Relaxed structures from a DFT study of an O vacancy near the interface of SiO2 on GaN(1-100)

They can include metastable forms and reference structures, such as a clean host or a free molecule. Learned potentials proposed many of the starting structures, and made any amorphous part.

A periodic cell (Ga80H4N80O69Si35), relaxed in HSE06:
268
Lattice="12.7344 0 0 0 10.3688 0 -0.7418 0.9081 25.2844" pbc="T T T"
N 10.895 4.715 0.426
Ga 4.62 2.698 0.618
Ga 10.904 2.741 0.61
N 4.582 4.744 0.596
Ga 1.394 8.05 0.608
N 10.837 9.9 0.646
N 1.454 10.053 0.604
Ga 1.387 2.809 0.735
N 7.719 4.614 0.706
N 1.387 4.753 0.686
Ga 10.926 7.946 0.654
Ga 7.723 8.02 0.685
Ga 4.541 8.035 0.784
N 4.598 9.984 0.86
N 7.684 9.999 0.9
Ga 7.739 2.714 0.999
Ga 12.507 0.245 1.506
Ga 9.335 5.374 1.549
Ga 12.481 5.436 1.482
N 12.494 2.192 1.601
Ga 2.989 5.441 1.578
Ga 6.15 5.388 1.64
N 9.332 7.323 1.62
N 12.544 7.389 1.588
Ga 9.338 0.213 1.729
Ga 2.965 0.273 1.719
N 2.981 2.217 1.672
N 9.411 2.157 1.743
N 6.148 7.346 1.673
N 2.918 7.397 1.666
N 6.114 2.186 1.839
Ga 6.141 0.251 1.861
Ga 12.504 2.824 3.433
N 2.972 4.801 3.429
N 9.346 4.775 3.42
N 12.5 4.788 3.356
Ga 12.528 8.008 3.427
N 12.52 9.971 3.38
Ga 2.978 2.845 3.484
Ga 9.37 2.821 3.536
N 6.148 4.793 3.491
Ga 2.939 8.007 3.495
Ga 6.15 7.979 3.514
Ga 9.343 7.97 3.465
N 9.344 9.927 3.527
N 2.954 9.965 3.515
Ga 6.133 2.844 3.602
N 6.145 9.929 3.624
Ga 1.354 5.422 4.336
Ga 1.346 0.247 4.378
Ga 10.956 0.221 4.385
N 1.36 2.204 4.377
N 7.767 2.184 4.449
N 10.957 2.178 4.424
Ga 4.544 5.432 4.399
Ga 7.763 5.415 4.387
Ga 10.942 5.42 4.35
N 1.352 7.374 4.41
N 4.535 7.376 4.423
N 7.757 7.359 4.417
N 10.951 7.369 4.386
Ga 4.533 0.234 4.463
Ga 7.764 0.224 4.458
N 4.531 2.189 4.46
Ga 1.363 2.832 6.215
Ga 10.938 2.827 6.245
N 1.363 4.788 6.19
N 4.556 4.789 6.238
N 7.759 4.781 6.231
N 10.934 4.784 6.202
Ga 1.368 8.013 6.246
Ga 10.951 8.005 6.232
N 1.362 9.969 6.217
N 10.947 9.96 6.225
Ga 4.548 2.834 6.272
Ga 7.761 2.827 6.271
Ga 4.543 8.01 6.263
Ga 7.754 8.004 6.254
N 4.541 9.96 6.278
N 7.756 9.956 6.279
N 2.947 2.191 7.147
Ga 2.949 5.427 7.135
Ga 6.162 5.422 7.148
Ga 12.517 5.423 7.144
N 6.158 2.191 7.164
N 9.352 2.189 7.184
N 12.519 2.189 7.156
Ga 9.353 5.418 7.152
N -0.203 7.376 7.2
N 2.949 7.38 7.199
N 6.145 7.372 7.164
N 9.361 7.37 7.153
Ga -0.21 10.602 7.158
Ga 2.943 10.604 7.162
Ga 6.147 10.602 7.162
Ga 9.36 10.601 7.158
Ga -0.224 2.833 8.979
Ga 2.958 2.833 8.967
Ga 6.163 2.837 8.99
Ga 9.341 2.831 9.02
N -0.221 4.79 8.988
N 2.953 4.791 8.969
N 6.169 4.79 8.99
N 9.352 4.782 8.995
Ga 6.141 8.011 9.002
Ga 9.369 8.012 8.983
N -0.207 9.962 8.989
N 2.953 9.966 8.991
N 6.143 9.962 8.983
N 9.352 9.968 8.989
Ga -0.182 8.013 9.052
Ga 2.954 8.021 9.053
N 1.368 2.175 9.86
N 4.564 2.183 9.864
N 7.738 2.208 9.949
N 10.933 2.198 9.938
Ga 4.556 5.437 9.871
Ga 7.767 5.403 9.932
Ga 10.929 5.41 9.947
Ga 1.369 5.452 9.905
N 7.763 7.356 9.857
N 10.951 7.365 9.947
Ga 1.376 10.578 9.933
Ga 4.548 10.59 9.904
Ga 7.736 10.621 9.87
Ga 10.944 10.606 9.906
N 4.548 7.387 9.975
N 1.398 7.397 10.075
Ga 1.376 2.87 11.635
Ga 7.773 8.033 11.64
Ga 4.553 2.844 11.662
N 1.362 4.833 11.714
N 4.561 4.801 11.674
N 4.532 9.957 11.723
N 7.721 9.977 11.668
N 10.948 9.952 11.72
Ga 7.714 2.832 11.809
Ga 10.941 2.847 11.773
N 7.788 4.774 11.794
N 10.907 4.795 11.8
Ga 4.576 8.022 11.838
Ga 10.957 8.004 11.768
N 1.384 9.931 11.756
Ga 1.41 8.012 12.009
N 2.95 2.225 12.514
N -0.164 2.146 12.609
N 9.338 2.144 12.634
Ga 6.146 5.374 12.646
N 6.25 7.331 12.602
N 9.321 7.421 12.643
Ga 9.325 10.58 12.585
N 6.091 2.138 12.718
Ga -0.213 5.369 12.745
Ga 2.985 5.409 12.651
Ga -0.203 10.545 12.687
Ga 6.134 10.543 12.658
Ga 2.96 10.613 12.711
Ga 9.344 5.44 12.808
N -0.242 7.324 12.903
N 3.103 7.37 13.097
H 9.367 2.414 13.617
O 2.886 4.442 14.149
Si 0.041 2.762 14.238
Si 2.895 2.859 14.155
O -0.18 4.341 14.244
O 5.986 4.404 14.173
Si 6.375 7.965 14.246
Si 9.217 8.18 14.247
O 6.096 9.533 14.178
O 9.16 9.772 14.181
H 2.886 10.276 14.193
Si 5.755 2.835 14.322
O -0.23 9.616 14.26
Si 12.148 8.08 14.507
O 9.473 5.05 14.589
O 1.509 2.298 14.774
O 4.273 2.349 14.811
O 5.211 7.079 14.935
Si 3.637 7.489 14.874
O 7.83 7.601 14.881
O 10.605 7.757 14.931
O 11.653 1.937 15.052
O 6.668 2.16 15.435
O 3.696 8.916 15.685
O 2.845 6.458 15.823
O 0.161 7.399 15.757
Si 9.367 4.727 16.158
O 7.908 4.147 16.496
Si 11.372 2.311 16.593
O 10.397 3.564 16.598
Si 7.266 2.723 16.818
O 8.237 1.503 17.158
O 0.041 2.716 17.265
O 9.605 5.886 17.257
Si 3.906 9.153 17.291
O 10.77 1.052 17.398
Si 0.104 7.588 17.375
Si 2.786 6.411 17.451
O 0.419 9.156 17.603
O 2.809 10.284 17.667
O 1.249 6.579 17.919
O 3.633 7.695 17.959
O 5.295 9.616 18.008
O 6.289 2.995 18.058
O 3.419 5.083 18.11
Si 9.364 1.104 18.197
O 11.487 7.292 18.184
Si 1.457 9.981 18.504
Si 10.121 6.557 18.625
Si 0.445 2.501 18.811
O 9.043 10.052 18.808
O 0.825 0.963 19.073
O 1.663 3.454 19.114
O 8.951 7.54 19.139
O 9.431 2.264 19.324
Si 3.11 4.046 19.321
O 4.169 2.844 19.412
Si 5.753 2.589 19.514
Si 5.648 9.872 19.596
O 1.864 9.01 19.706
O 6.063 1.045 19.81
O 11.969 2.947 19.759
Si 8.57 8.928 19.843
O 10.442 5.63 19.938
O 6.957 9.013 20.053
Si 10.61 2.418 20.424
O 4.336 9.609 20.527
O 6.417 3.437 20.731
O 3.113 4.755 20.761
Si 2.944 8.836 20.874
O 10.898 0.94 20.966
O 3.346 7.302 21.02
O 8.18 5.353 21.162
O 5.492 5.834 21.191
O 9.444 9.119 21.211
Si 9.78 5.104 21.328
O 10.108 3.524 21.48
Si 6.706 4.81 21.528
Si 3.902 5.91 21.523
O 12.083 9.043 21.788
Si 10.721 9.942 21.799
O 2.095 9.27 22.168
O 10.357 5.78 22.716
Si 0.604 9.351 22.802
O 3.536 5.719 23.101
O 0.339 10.93 23.138
O 6.689 4.694 23.15
O 10.505 10.452 23.311
O 8.179 11.105 23.831
O 5.361 0.913 23.932
O 2.637 1.203 23.886
O 8.275 6.599 23.953
Si 9.881 6.471 24.113
O 5.636 6.815 24.142
O 0.566 8.472 24.147
Si 9.723 1.059 24.293
Si 1.061 1.379 24.292
Si 6.905 5.849 24.258
O 10.071 2.619 24.38
O 0.666 2.918 24.391
Si 4.048 6.572 24.369
O 10.436 7.933 24.376
H 7.018 8.757 24.45
O 3.456 8.037 24.521
Si 6.84 1.24 24.568
Si 4.008 1.503 24.663
O 6.927 2.812 24.695
H 0.675 5.971 24.998

A periodic cell (Ga160H8N160O139Si70, charge +2), relaxed in HSE06:
537
Lattice="12.7344 10.3688 0 -12.7344 10.3688 0 -0.7418 0.9081 25.2844" pbc="T T T"
N -1.835 4.704 0.427
N -1.851 15.075 0.406
Ga -1.824 2.733 0.595
N 4.577 4.805 0.615
Ga 1.392 8.063 0.6
N -1.903 9.901 0.626
N -11.246 10.021 0.6
N 1.465 10.057 0.6
Ga -1.835 13.106 0.574
N 4.561 15.414 0.566
Ga -1.813 18.305 0.644
Ga 1.367 18.406 0.622
Ga 1.405 2.788 0.666
N -5.027 4.634 0.69
N 1.402 4.737 0.659
Ga -1.788 7.944 0.656
Ga 7.729 8.042 0.667
N 10.857 9.891 0.653
Ga 1.38 13.16 0.678
N -5.034 14.944 0.664
N 1.369 15.111 0.662
Ga -4.931 8.001 0.755
Ga 4.55 8.067 0.765
N 4.622 10.033 0.785
Ga -5.07 13.021 0.841
Ga 4.587 13.313 0.752
N -8.109 9.789 0.939
N -5.061 9.969 0.92
N 7.696 10.017 0.874
Ga 7.744 13.079 0.908
Ga -8.158 13.313 1.01
Ga -8.161 7.903 1.289
Ga -0.217 0.234 1.503
Ga -0.247 5.431 1.472
Ga -0.223 10.609 1.492
Ga -3.409 15.725 1.522
Ga -0.275 15.789 1.471
N -0.202 2.182 1.558
Ga -3.378 5.362 1.559
Ga 6.192 5.441 1.636
Ga 2.95 5.503 1.587
N -0.172 7.384 1.588
N -3.398 12.513 1.634
N -0.245 12.559 1.567
Ga 2.912 15.797 1.623
N -3.41 17.68 1.597
N -0.194 17.745 1.587
Ga -6.53 5.388 1.692
N -3.35 7.307 1.668
N 2.929 7.432 1.653
N 6.153 7.374 1.657
Ga -9.738 10.591 1.705
Ga -3.395 10.568 1.715
Ga 9.344 10.589 1.714
Ga 2.997 10.675 1.671
N -9.738 12.549 1.661
N 9.405 12.536 1.714
N 2.992 12.649 1.656
N 2.85 17.728 1.742
N -6.465 7.315 1.803
Ga -6.602 10.594 1.848
Ga 6.14 10.663 1.803
N -6.666 12.536 1.829
N 6.103 12.626 1.791
N -0.223 4.784 3.342
N -0.236 15.153 3.341
Ga -0.223 2.824 3.41
N -3.382 4.77 3.421
N 2.976 4.795 3.41
Ga -0.192 8.007 3.428
Ga 9.341 7.969 3.448
N -0.21 9.971 3.364
Ga -0.232 13.189 3.411
N -3.396 15.136 3.387
N 2.969 15.165 3.447
Ga -0.219 18.37 3.432
N -0.202 20.335 3.37
Ga -3.362 2.817 3.519
Ga 2.959 2.844 3.529
Ga -3.355 7.967 3.501
Ga 2.948 8.036 3.489
Ga 6.155 8.008 3.504
N -3.385 9.929 3.517
N 9.35 9.928 3.508
N -9.771 9.965 3.515
N 2.97 9.996 3.474
Ga -3.386 13.184 3.466
Ga 2.968 13.21 3.505
N -6.585 15.16 3.464
N 6.154 15.154 3.514
Ga -6.517 7.994 3.638
N -6.583 9.942 3.63
N 6.148 9.962 3.572
Ga -6.587 13.217 3.626
Ga 6.15 13.207 3.601
Ga 2.898 18.38 3.591
Ga 1.356 5.429 4.339
Ga -1.801 15.78 4.337
N -1.768 2.176 4.399
N 1.356 2.198 4.37
Ga -4.951 5.407 4.413
Ga -1.78 5.415 4.355
Ga 4.549 5.445 4.391
N -8.192 7.381 4.432
N -1.754 7.365 4.402
N 1.371 7.379 4.402
N 4.543 7.389 4.405
N 7.754 7.364 4.398
Ga -11.392 10.611 4.386
Ga -1.771 10.59 4.378
Ga 1.353 10.615 4.363
Ga 4.543 10.613 4.449
Ga 7.769 10.592 4.442
Ga 10.958 10.587 4.378
N -1.799 12.549 4.372
N -4.964 12.551 4.422
N 1.351 12.572 4.365
N 4.539 12.566 4.447
N 7.775 12.551 4.435
Ga -4.967 15.789 4.378
Ga 1.336 15.78 4.355
Ga 4.547 15.796 4.418
N -1.794 17.732 4.374
N 1.322 17.734 4.441
N -4.927 7.353 4.474
Ga -8.194 10.605 4.482
Ga -4.954 10.593 4.467
N -8.201 12.562 4.454
Ga -1.79 2.824 6.236
Ga 1.363 2.833 6.225
N -4.965 4.775 6.241
N -1.79 4.78 6.198
N 1.369 4.788 6.182
N 4.561 4.793 6.221
Ga -1.765 8.005 6.249
Ga 1.379 8.014 6.249
Ga 7.757 8.005 6.248
N -11.367 9.968 6.216
N -1.781 9.961 6.214
N 1.372 9.97 6.199
N 10.954 9.957 6.212
Ga -1.8 13.193 6.217
Ga 1.363 13.195 6.217
N -1.801 15.149 6.182
N -4.974 15.15 6.211
N 1.361 15.151 6.193
N 4.56 15.159 6.242
Ga -1.785 18.371 6.229
Ga -8.188 8.011 6.297
Ga -4.954 8.006 6.306
Ga 4.55 8.013 6.26
N -8.189 9.96 6.284
N -4.97 9.959 6.281
N 4.549 9.963 6.258
N 7.76 9.957 6.259
Ga -8.182 13.21 6.282
Ga -4.964 13.198 6.264
Ga 4.555 13.202 6.274
Ga 7.77 13.19 6.272
Ga 1.356 18.381 6.281
Ga 2.955 5.431 7.138
N -9.784 12.561 7.142
N -0.221 12.556 7.137
N 2.951 12.559 7.139
Ga -6.567 15.793 7.145
Ga -3.379 15.785 7.146
Ga -0.224 15.786 7.147
Ga 2.949 15.792 7.145
N -3.374 17.736 7.143
N -0.212 2.187 7.152
Ga -3.366 5.413 7.165
Ga -0.21 5.422 7.153
N -6.581 7.372 7.175
N -3.348 7.366 7.176
N -0.185 7.374 7.204
N 2.959 7.382 7.192
N 6.151 7.373 7.153
Ga -9.789 10.605 7.175
Ga -6.579 10.603 7.173
Ga -3.362 10.602 7.164
Ga -0.202 10.6 7.154
Ga 2.952 10.603 7.157
Ga 6.153 10.601 7.156
Ga 9.364 10.598 7.153
N -6.569 12.562 7.151
N -3.377 12.558 7.167
N 6.165 12.559 7.156
N 9.362 12.555 7.176
Ga 6.169 15.788 7.159
N -0.213 17.74 7.205
N 2.948 17.747 7.205
Ga -0.21 20.969 7.163
Ga -0.219 2.832 8.988
N -3.372 4.779 8.999
N -0.214 4.789 8.992
N 2.958 4.792 8.965
Ga -6.59 8.011 9.022
Ga -3.351 8.012 9.008
Ga 6.148 8.011 9
N -9.777 9.965 8.993
N -6.586 9.962 8.986
N -3.374 9.968 8.989
N -0.2 9.961 8.981
N 2.961 9.966 8.981
N 6.151 9.961 8.972
N 9.361 9.967 8.98
Ga -9.772 13.203 8.973
Ga -6.564 13.206 8.99
Ga -3.385 13.199 9.015
Ga -0.221 13.198 8.975
Ga 2.965 13.197 8.97
Ga 6.171 13.203 8.992
Ga 9.351 13.197 9.025
N -3.378 15.149 8.983
N -6.56 15.159 8.979
N -0.22 15.155 8.983
N 2.957 15.156 8.968
N 6.173 15.156 8.988
Ga -3.361 18.38 8.982
N -0.201 20.329 8.989
Ga -0.171 8.012 9.064
Ga 2.962 8.021 9.057
Ga -0.183 18.38 9.064
Ga 2.956 18.388 9.071
N 7.769 7.355 9.85
N -1.793 2.198 9.945
N 1.375 2.176 9.863
Ga -4.963 5.402 9.932
Ga 4.564 5.439 9.871
Ga 1.376 5.454 9.915
N -4.965 7.357 9.862
Ga -11.353 10.577 9.943
Ga -8.182 10.59 9.914
Ga -4.991 10.621 9.876
Ga -1.78 10.606 9.909
Ga 1.384 10.576 9.933
Ga 4.557 10.59 9.902
Ga 7.744 10.619 9.867
Ga 10.95 10.606 9.912
N 1.371 12.541 9.854
N 4.572 12.55 9.862
N -8.164 12.552 9.86
N -4.988 12.578 9.939
N -1.796 12.566 9.932
N 7.747 12.575 9.945
Ga -4.96 15.772 9.93
Ga -1.804 15.776 9.948
Ga 1.372 15.815 9.906
Ga 4.561 15.802 9.876
N -1.784 17.731 9.945
Ga -1.797 5.408 9.962
N -8.184 7.385 9.985
N -1.768 7.363 9.96
N 4.557 7.389 9.97
N 1.409 7.398 10.079
N 1.399 17.761 10.077
Ga 1.387 2.873 11.644
Ga -4.961 8.037 11.649
Ga 7.782 8.032 11.638
Ga 1.384 13.229 11.639
N 1.367 4.838 11.726
N 4.569 4.806 11.671
N -8.202 9.955 11.728
N -5.01 9.981 11.671
N -1.777 9.954 11.72
N 4.543 9.959 11.717
N 7.732 9.976 11.662
N 10.958 9.952 11.723
Ga -8.174 13.218 11.662
Ga 4.568 13.207 11.669
N 1.368 15.19 11.708
N 4.569 15.163 11.671
Ga -1.779 2.847 11.792
N -4.949 4.773 11.781
N -1.826 4.797 11.816
Ga -1.766 8.007 11.785
Ga 4.586 8.026 11.839
N -11.34 9.927 11.76
N 1.389 9.933 11.754
Ga -5.012 13.202 11.806
Ga -1.785 13.213 11.776
Ga 7.725 13.2 11.812
N -4.936 15.144 11.787
N -1.823 15.16 11.796
Ga -1.773 18.371 11.769
Ga -8.16 8.019 11.859
Ga 1.419 8.015 12.024
Ga 1.416 18.376 12.021
N -9.773 12.605 12.522
N 2.962 12.589 12.514
N -0.143 2.145 12.623
N -6.481 7.333 12.613
N 6.26 7.333 12.599
N -3.411 7.432 12.644
Ga -3.402 10.58 12.588
Ga 9.332 10.58 12.587
N -3.39 12.513 12.631
N -0.159 12.515 12.619
N 9.348 12.514 12.643
Ga -6.576 15.747 12.643
Ga 6.151 15.745 12.647
Ga 2.99 15.763 12.648
N -3.407 17.789 12.642
Ga 2.997 5.425 12.655
Ga -6.598 10.546 12.664
Ga -0.196 10.548 12.693
Ga 6.146 10.544 12.657
Ga -9.768 10.62 12.722
Ga 2.97 10.611 12.71
N -6.634 12.51 12.709
N 6.112 12.505 12.728
Ga -0.206 15.732 12.737
Ga -0.192 20.91 12.699
Ga -0.209 5.37 12.765
Ga -3.408 5.454 12.796
Ga -3.382 15.808 12.812
N -0.232 7.326 12.923
N -0.24 17.683 12.891
N 3.114 7.386 13.098
N 3.101 17.713 13.112
H -3.364 12.784 13.614
H 9.363 12.779 13.628
O 2.912 4.465 14.156
Si 6.386 7.965 14.245
O -6.655 9.538 14.182
O 6.112 9.534 14.175
O -3.558 9.777 14.183
O 9.166 9.773 14.18
H -9.849 10.297 14.205
H 2.892 10.264 14.19
Si 0.059 13.14 14.247
Si -9.812 13.25 14.163
Si 2.916 13.22 14.161
O -0.151 14.72 14.241
O -6.717 14.776 14.169
O 2.909 14.804 14.151
O 5.984 14.777 14.169
Si -3.509 18.549 14.248
Si 0.071 2.757 14.258
O -0.209 4.329 14.26
Si -6.364 7.971 14.259
Si -3.515 8.183 14.255
O -0.233 9.625 14.267
Si -6.956 13.208 14.316
Si 5.777 13.207 14.334
O -0.2 19.959 14.258
Si -0.584 8.09 14.528
Si -0.576 18.428 14.499
O -3.46 5.146 14.586
O -3.239 15.416 14.592
O 1.545 2.334 14.807
O -8.437 12.732 14.813
O 1.526 12.663 14.775
O 4.296 12.704 14.811
O -7.517 7.073 14.949
O 5.22 7.082 14.931
Si 3.654 7.519 14.882
O -4.908 7.632 14.898
O 7.839 7.598 14.88
O -2.128 7.753 14.937
Si 3.634 17.808 14.896
O -2.121 18.126 14.927
O -0.979 1.862 15.08
O -1.062 12.348 15.091
O -6.043 12.515 15.416
O 6.706 12.587 15.471
O -9.076 8.891 15.656
O 3.741 8.947 15.691
O 0.166 17.713 15.734
O 2.846 6.502 15.832
O 0.16 7.432 15.791
O 2.889 16.777 15.893
Si -3.507 4.719 16.128
Si -3.351 15.115 16.167
O -2.652 3.363 16.267
Si -1.507 2.303 16.529
O -4.791 14.483 16.49
O -4.973 4.273 16.637
Si -1.313 12.743 16.633
O -2.274 14.01 16.652
Si -5.434 13.061 16.8
Si 7.159 13.179 16.905
O -4.456 11.836 17.107
Si -8.867 9.185 17.246
O -2.989 5.744 17.264
Si 3.922 9.199 17.301
O 10.648 11.379 17.291
O 0.102 13.131 17.301
O -3.19 16.305 17.251
Si 0.087 17.942 17.347
O -0.313 2.997 17.357
Si 0.108 7.616 17.411
O -1.913 11.481 17.439
O 8.085 11.973 17.39
Si 2.809 6.461 17.461
Si 2.77 16.795 17.522
O 0.423 19.51 17.52
O 0.391 9.192 17.648
O -9.947 10.343 17.589
O 2.798 10.312 17.648
O 1.275 6.623 17.944
O -7.467 9.641 17.949
O 1.218 16.95 17.942
O 3.659 7.741 17.966
O -9.174 7.768 17.978
O -6.404 13.322 18.05
O 3.476 5.148 18.118
O 5.289 9.677 18.055
O 6.071 13.419 18.064
O -1.234 7.281 18.227
Si -3.351 11.439 18.17
Si 9.345 11.534 18.236
O -1.269 17.682 18.159
O 3.383 15.515 18.298
Si -11.332 10.071 18.375
Si 1.463 10.02 18.513
Si -2.587 6.499 18.624
Si -2.645 16.97 18.61
O -3.64 9.981 18.716
Si 0.377 2.623 18.763
O -12.053 11.421 18.793
O 1.713 3.451 18.897
O 9.053 10.148 18.931
Si 0.434 12.91 18.865
O -3.799 7.469 19.076
O 0.876 11.384 19.111
O -3.787 17.979 19.144
Si 3.118 4.069 19.273
O -3.386 12.555 19.346
O 9.636 12.725 19.291
O 1.553 13.941 19.306
O -8.53 13.267 19.42
Si -7.089 9.857 19.531
Si -6.957 12.945 19.504
Si 5.625 13 19.548
O 4.029 13.195 19.516
Si 3.036 14.455 19.485
Si 5.636 9.922 19.645
O 1.888 9.027 19.694
O -10.958 9.253 19.701
O -0.854 13.293 19.735
Si -4.161 8.878 19.753
O -6.696 11.393 19.803
Si 8.572 8.975 19.897
O 6.011 11.477 19.873
O -2.326 16.027 19.918
O -0.597 2.99 19.986
O -2.316 5.597 19.966
O -5.775 8.99 19.951
O 6.958 9.077 20.109
Si -2.195 12.761 20.421
Si -2.021 2.44 20.491
O -8.391 9.567 20.485
O 4.33 9.618 20.58
O 3.014 4.749 20.734
Si -9.824 8.842 20.733
O -6.265 13.748 20.741
O 6.291 13.912 20.727
O 3.222 17.643 20.679
Si 2.94 8.82 20.878
O 3.377 7.29 21.023
O -1.868 11.3 20.993
O 10.936 11.303 21.002
O 3.153 15.109 20.965
O -3.321 9.083 21.144
O -4.59 15.754 21.14
O -4.584 5.335 21.235
O 5.469 16.361 21.238
O 5.44 5.713 21.267
O 9.472 9.11 21.265
Si -2.99 15.483 21.294
Si -2.977 5.079 21.355
O -2.632 3.505 21.535
Si 3.842 5.863 21.522
O -2.696 13.897 21.451
Si -6.019 15.122 21.542
Si 6.631 15.252 21.548
Si 3.863 16.436 21.485
O -0.714 9.002 21.797
Si -2.069 9.909 21.776
O -0.612 19.373 21.81
Si -1.969 20.296 21.82
O -10.564 9.124 22.152
O 2.035 9.195 22.157
O -2.37 5.768 22.728
O -2.411 16.143 22.696
Si 0.553 9.305 22.795
Si 0.671 19.655 22.781
O 3.461 5.699 23.114
O -12.274 10.88 23.106
O 3.445 16.663 23.068
O 0.26 10.881 23.152
O -5.922 14.999 23.18
O 6.55 15.148 23.181
O -2.353 10.398 23.29
O 10.606 10.435 23.346
O 8.244 11.051 23.821
O 2.617 11.311 23.823
O -4.451 6.593 23.942
O -7.307 10.649 23.897
O 5.436 11.134 23.863
O -4.609 11.26 23.861
O -9.951 11.251 23.954
O -4.462 17.029 23.971
Si -2.846 6.465 24.112
O 5.62 6.766 24.075
Si -2.854 16.847 24.09
O -7.044 7.009 24.168
O 0.543 8.438 24.156
Si -5.812 16.223 24.226
O 0.71 18.809 24.162
Si -5.85 5.92 24.259
Si 4.034 6.579 24.332
Si -3.031 11.438 24.276
Si 9.775 11.409 24.291
Si -11.537 11.636 24.29
Si 1.081 11.678 24.255
O -2.639 12.989 24.344
O -2.601 2.598 24.375
O 0.976 2.841 24.371
O -2.293 7.922 24.389
H 6.974 8.75 24.437
O 0.77 13.239 24.357
Si 4.108 17.292 24.365
O -2.246 18.286 24.375
O 3.474 8.049 24.512
H -5.521 8.748 24.528
Si -8.76 10.357 24.51
Si 6.882 11.571 24.512
Si 4.028 11.717 24.467
O 4.071 13.316 24.511
O -8.969 8.611 24.595
Si -6.028 11.461 24.563
O 7 13.145 24.617
O -6.447 12.994 24.677
H 0.687 5.987 24.98
H 0.673 16.355 24.983
